Relaxed structures from a DFT study of cyclo[CCHCHCHCHCH] adsorbed on Rh(211)

They can include metastable forms and reference structures, such as a clean host or a free molecule. Learned potentials proposed many of the starting structures, and made any amorphous part.

A slab (C6H5Rh72), relaxed in rev-vdW-DF2 with the first 36 atoms held:
83
Lattice="10.4379 0 0 -2.0876 10.227 0 0 0 25" pbc="T T F"
Rh 9.394 0.852 6
Rh 7.307 2.557 6
Rh 5.219 4.261 6
Rh 3.131 5.966 6
Rh 1.044 7.67 6
Rh -1.044 9.375 6
Rh 3.479 0 6.778
Rh 1.392 1.704 6.778
Rh -0.696 3.409 6.778
Rh 7.654 5.114 6.778
Rh 5.567 6.818 6.778
Rh 3.479 8.523 6.778
Rh 5.915 0.852 7.556
Rh 3.827 2.557 7.556
Rh 1.74 4.261 7.556
Rh -0.348 5.966 7.556
Rh 8.002 7.67 7.556
Rh 5.915 9.375 7.556
Rh 0 0 8.334
Rh 8.35 1.704 8.334
Rh 6.263 3.409 8.334
Rh 4.175 5.114 8.334
Rh 2.088 6.818 8.334
Rh 0 8.523 8.334
Rh 2.436 0.852 9.112
Rh 0.348 2.557 9.112
Rh 8.698 4.261 9.112
Rh 6.611 5.966 9.112
Rh 4.523 7.67 9.112
Rh 2.436 9.375 9.112
Rh 6.959 0 9.89
Rh 4.871 1.704 9.89
Rh 2.783 3.409 9.89
Rh 0.696 5.114 9.89
Rh -1.392 6.818 9.89
Rh 6.959 8.523 9.89
Rh 3.119 5.952 10.646
Rh 1.048 7.674 10.634
Rh -1.054 9.359 10.646
Rh 9.374 0.841 10.675
Rh 7.295 2.541 10.692
Rh 5.213 4.239 10.675
Rh 1.375 1.682 11.385
Rh 9.72 3.39 11.399
Rh 7.641 5.087 11.399
Rh 5.549 6.796 11.386
Rh 3.459 8.499 11.396
Rh 1.374 10.202 11.397
Rh 5.914 0.848 12.189
Rh 3.844 2.541 12.194
Rh 1.738 4.256 12.166
Rh -0.341 5.973 12.161
Rh 7.999 7.667 12.166
Rh 5.897 9.386 12.195
Rh 4.17 5.117 13.024
Rh 2.078 6.802 13.025
Rh -0.012 8.508 13.025
Rh -2.081 10.22 13.022
Rh 8.364 1.676 13.192
Rh 6.236 3.413 13.186
Rh 2.401 0.819 13.691
Rh 0.392 2.549 13.681
Rh 8.735 4.304 13.75
Rh 6.595 6.003 13.682
Rh 4.499 7.629 13.69
Rh 2.391 9.319 13.688
Rh 2.742 3.374 14.404
Rh 0.689 5.088 14.412
Rh 9.023 6.803 14.412
Rh 6.935 8.471 14.403
Rh 4.75 1.595 14.459
Rh 4.794 10.084 14.467
C 7.818 3.152 15.069
C 8.406 1.892 15.441
C 6.46 3.451 15.44
H 9.493 1.849 15.607
H 6.186 4.502 15.612
C 7.613 0.888 16.14
C 5.653 2.457 16.139
C 6.223 1.159 16.409
H 8.14 0.166 16.773
H 4.844 2.816 16.784
H 5.696 0.503 17.104

A slab (C6H5Rh72), relaxed in rev-vdW-DF2 with the first 36 atoms held:
83
Lattice="10.4379 0 0 -2.0876 10.227 0 0 0 25" pbc="T T F"
Rh 9.394 0.852 6
Rh 7.307 2.557 6
Rh 5.219 4.261 6
Rh 3.131 5.966 6
Rh 1.044 7.67 6
Rh -1.044 9.375 6
Rh 3.479 0 6.778
Rh 1.392 1.704 6.778
Rh -0.696 3.409 6.778
Rh 7.654 5.114 6.778
Rh 5.567 6.818 6.778
Rh 3.479 8.523 6.778
Rh 5.915 0.852 7.556
Rh 3.827 2.557 7.556
Rh 1.74 4.261 7.556
Rh -0.348 5.966 7.556
Rh 8.002 7.67 7.556
Rh 5.915 9.375 7.556
Rh 0 0 8.334
Rh 8.35 1.704 8.334
Rh 6.263 3.409 8.334
Rh 4.175 5.114 8.334
Rh 2.088 6.818 8.334
Rh 0 8.523 8.334
Rh 2.436 0.852 9.112
Rh 0.348 2.557 9.112
Rh 8.698 4.261 9.112
Rh 6.611 5.966 9.112
Rh 4.523 7.67 9.112
Rh 2.436 9.375 9.112
Rh 6.959 0 9.89
Rh 4.871 1.704 9.89
Rh 2.783 3.409 9.89
Rh 0.696 5.114 9.89
Rh -1.392 6.818 9.89
Rh 6.959 8.523 9.89
Rh 9.392 0.835 10.639
Rh 7.301 2.547 10.64
Rh 5.211 4.254 10.64
Rh 3.115 5.96 10.639
Rh 1.03 7.666 10.659
Rh -1.046 9.36 10.659
Rh 1.38 1.682 11.396
Rh 9.717 3.39 11.411
Rh 7.636 5.091 11.424
Rh 5.553 6.79 11.411
Rh 3.46 8.507 11.396
Rh 1.376 10.208 11.403
Rh 5.91 0.856 12.189
Rh 3.832 2.553 12.189
Rh 1.73 4.268 12.167
Rh -0.377 5.955 12.197
Rh 7.997 7.64 12.197
Rh 5.923 9.366 12.167
Rh 8.382 1.658 12.966
Rh 6.267 3.414 13.01
Rh 4.123 5.135 12.966
Rh 2.064 6.823 13.031
Rh -2.078 10.205 13.031
Rh -0.013 8.506 13.059
Rh 2.448 0.84 13.711
Rh 0.376 2.516 13.686
Rh 4.477 7.69 13.686
Rh 2.421 9.385 13.711
Rh 8.737 4.161 13.83
Rh 6.504 5.984 13.83
Rh 2.742 3.363 14.412
Rh 0.726 5.063 14.413
Rh 6.903 8.542 14.413
Rh 4.834 10.178 14.412
Rh 4.945 1.795 14.493
Rh 8.961 6.714 14.497
C 6.255 3.399 15.099
C 7.66 3.18 15.487
C 5.758 4.732 15.487
H 7.998 2.143 15.608
H 4.675 4.855 15.608
C 8.508 4.214 16.006
C 6.602 5.769 16.006
C 8.035 5.579 16.184
H 9.434 3.919 16.507
H 6.128 6.618 16.507
H 8.54 6.199 16.941
